Relaxed surfaces of GaAsGe (P41212)

Miller indices refer to the conventional cell with roughly a = 5.4 Å, c = 19.3 Å. A slab's termination, or an adsorbate's site, needn't be the most stable one. Unless it was free, the lattice is the bulk crystal's, which may come from another functional.

A (001) slab (8 As, 8 Ga and 8 Ge atoms), relaxed in r2SCAN:
24
Lattice="5.4078 0 0 0 5.4078 0 0 0 31.3182" pbc="T T F"
Ge 4.301 3.791 6.633
Ga 0.565 2.112 7.434
As 5.382 5.315 8.344
As 2.761 2.709 8.365
Ga 3.573 0.817 9.778
Ge 1.824 4.478 9.776
Ge 4.56 1.737 11.827
Ga 0.899 3.488 11.82
As 2.752 2.622 13.226
As 0.041 5.328 13.234
Ga 1.896 0.781 14.641
Ge 3.642 4.439 14.633
Ge 0.969 1.766 16.686
Ga 4.627 3.512 16.677
As 2.786 2.656 18.092
As 0.08 5.367 18.084
Ge 3.67 0.847 19.491
Ga 1.92 4.509 19.498
Ga 4.591 1.835 21.541
Ge 0.93 3.584 21.542
As 0.092 0.026 22.974
As 2.699 2.646 22.953
Ga 3.296 4.843 23.885
Ge 1.617 1.107 24.685

A (112) slab (24 As, 24 Ga and 24 Ge atoms), relaxed in r2SCAN:
72
Lattice="7.6478 0 0 0 20.8662 0 0 0 23.1484" pbc="T T F"
As 0.035 14.337 6.843
As 3.75 14.329 6.806
As 0.025 3.87 6.911
As 3.845 3.87 6.883
Ge 4.307 20.744 7.122
Ge 3.324 10.353 7.236
Ga 5.691 15.5 7.549
Ge 1.968 5.028 7.666
Ga 6.555 0.265 8.004
Ga 1.065 10.746 8.085
Ge 1.909 15.245 8.123
Ga 5.747 4.733 8.178
Ga 4.406 12.376 8.229
Ga 3.246 1.838 8.256
Ge 0.695 1.948 8.309
Ge 6.942 12.456 8.267
Ga 1.921 17.649 8.283
Ge 5.739 7.208 8.364
As 0.053 8.507 8.923
As 3.815 8.537 8.931
As 3.846 18.992 8.878
As 7.576 18.954 8.865
Ge 5.703 17.397 9.067
Ga 1.943 6.953 9.154
Ga 1.919 14.552 10.512
As 3.806 2.535 10.621
As 7.636 2.537 10.638
Ge 5.729 4.087 10.616
As 3.855 13.008 10.597
As 7.643 13.005 10.598
Ge 0.625 19.504 11.194
Ga 3.109 19.537 11.196
Ga 4.544 9.074 11.259
Ge 7.029 9.054 11.255
Ge 1.916 6.013 11.427
Ga 5.733 16.51 11.359
Ge 5.739 14.074 11.721
Ga 1.909 3.577 11.789
Ga 0.72 11.014 11.89
Ge 3.205 11.033 11.893
Ga 6.932 0.55 11.952
Ge 4.449 0.583 11.955
Ge 1.905 16 12.532
As 3.813 17.55 12.51
As 7.63 17.552 12.527
Ga 5.743 5.535 12.637
As 0.031 7.079 12.552
As 3.819 7.082 12.55
Ga 5.767 13.134 13.994
Ge 1.88 2.69 14.081
As 3.877 11.58 14.226
As 7.638 11.55 14.218
As 0.022 1.095 14.27
As 3.752 1.133 14.284
Ge 1.915 12.879 14.785
Ge 4.519 18.139 14.84
Ga 5.745 2.438 14.866
Ge 3.118 7.631 14.882
Ga 0.582 7.711 14.919
Ga 7.07 18.249 14.892
Ge 5.733 4.842 15.026
Ga 1.923 15.354 14.97
Ga 4.889 9.341 15.064
Ga 2.732 19.822 15.144
Ge 5.792 15.059 15.482
Ga 1.867 4.587 15.6
Ge 7.148 9.734 15.912
Ge 0.483 20.209 16.027
As 3.848 16.217 16.238
As 3.859 5.75 16.305
As 7.574 5.758 16.342
As 0.022 16.217 16.265

A (101) slab (16 As, 16 Ga and 16 Ge atoms), relaxed in r2SCAN:
48
Lattice="5.4078 0 0 0 20.1532 0 0 0 24.2942" pbc="T T F"
As 0.259 7.586 6.968
Ga 1.412 9.666 7.769
Ge 3.246 15.837 7.768
Ge 1.427 5.751 7.914
As 5.285 11.568 7.937
As 2.814 1.697 8.034
Ga 1.042 3.33 8.416
Ga 1.765 17.726 8.51
Ge 3.631 9.968 8.832
Ga 4.667 7.806 9.296
As 5.198 16.384 9.255
Ge 1.886 20.048 9.473
Ga 1.796 14.798 9.579
Ge 4.396 2.712 9.671
As 2.787 6.271 9.84
Ge 0.863 12.482 10.048
As 0.038 0.848 10.84
As 2.663 10.915 10.855
Ge 0.933 7.36 11.065
Ga 3.55 4.393 11.245
Ga 3.54 19.492 11.242
Ge 4.458 17.23 11.427
Ga 4.6 12.064 11.838
As 2.655 15.621 11.858
As 5.359 5.58 12.436
Ga 1.896 9.137 12.456
Ge 1.755 3.971 12.867
Ga 0.846 16.808 13.049
Ga 0.836 1.709 13.052
Ge 3.637 13.841 13.229
As 5.367 10.286 13.439
As 2.742 0.2 13.454
Ge 3.567 8.719 14.247
As 0.083 14.93 14.454
Ge 1.692 18.489 14.623
Ga 4.5 6.403 14.715
Ge 4.59 1.153 14.821
As 2.494 4.817 15.039
Ga 1.963 13.395 14.998
Ge 0.927 11.233 15.462
Ga 4.469 3.475 15.784
Ga 3.746 17.871 15.878
As 0.11 19.504 16.261
As 2.581 9.633 16.357
Ge 4.131 15.45 16.381
Ge 0.542 5.364 16.526
Ga 4.116 11.535 16.525
As 2.963 13.615 17.326

A (111) slab (24 As, 24 Ga and 24 Ge atoms), relaxed in r2SCAN:
72
Lattice="7.6478 0 0 3.8239 19.7871 0 0 0 25.133" pbc="T T F"
As 3.793 16.113 7.232
Ge 4.176 3.757 7.254
As 7.77 16.1 7.28
Ga 5.767 17.422 7.649
Ga 6.581 3.752 8.077
Ga 9.599 19.648 8.104
As 7.645 1.359 8.155
As 3.858 1.345 8.353
Ge 9.616 17.226 8.446
Ge 1.989 7.021 8.532
Ge 5.727 19.654 8.642
Ge 5.752 9.221 8.897
Ga 4.579 14.445 8.865
Ge 7.043 14.398 8.915
As 3.82 5.424 9.178
As 7.71 5.576 9.295
Ge 3.249 12.405 9.28
Ga 8.421 12.401 9.313
Ga 5.705 6.916 10.021
As 3.906 10.284 10.236
As 7.635 10.27 10.211
Ga 6.931 1.93 10.547
Ga 1.937 8.692 10.519
Ge 4.468 1.956 10.654
Ga 9.575 16.73 10.861
Ge 8.307 3.912 11.009
Ga 3.106 3.954 10.995
Ga 5.713 18.761 11.007
As 3.837 15.207 11.152
As 7.65 15.24 11.163
As 7.597 0.11 12.04
As 3.818 0.079 12.055
Ge 5.728 16.498 12.053
Ga 4.55 11.411 12.393
Ge 7.03 11.405 12.355
Ge 5.723 6.457 12.502
Ge 9.547 18.424 12.628
Ge 3.205 13.47 12.772
Ga 8.372 13.464 12.752
As 3.822 5.01 13.073
As 7.601 4.986 13.089
Ge 1.905 8.379 13.083
As 3.822 9.639 13.983
As 7.659 9.668 13.975
Ga 3.108 1.134 14.135
Ge 0.661 1.184 14.118
Ga 1.897 6.116 14.126
Ga 5.747 8.147 14.272
Ge 4.473 3.132 14.473
Ga 6.936 3.165 14.583
Ga 5.76 16.181 14.617
As 3.81 14.606 14.912
As 7.725 14.586 14.919
Ga 9.534 17.966 15.108
Ga 4.585 12.475 15.824
As 3.881 19.311 15.835
Ge 7.059 12.472 15.884
As 7.638 19.449 15.952
Ge 3.209 10.479 16.226
Ge 9.587 15.664 16.227
Ga 8.394 10.431 16.266
Ge 1.906 5.221 16.49
Ge 5.801 17.858 16.599
Ge 5.783 7.649 16.688
As 3.859 3.737 16.772
Ga 6.575 1.348 17.046
As 7.645 3.736 16.981
Ga 5.771 5.228 17.027
Ga 1.939 7.453 17.483
Ge 4.175 1.328 17.875
As 3.94 8.776 17.858
As 7.611 8.76 17.899
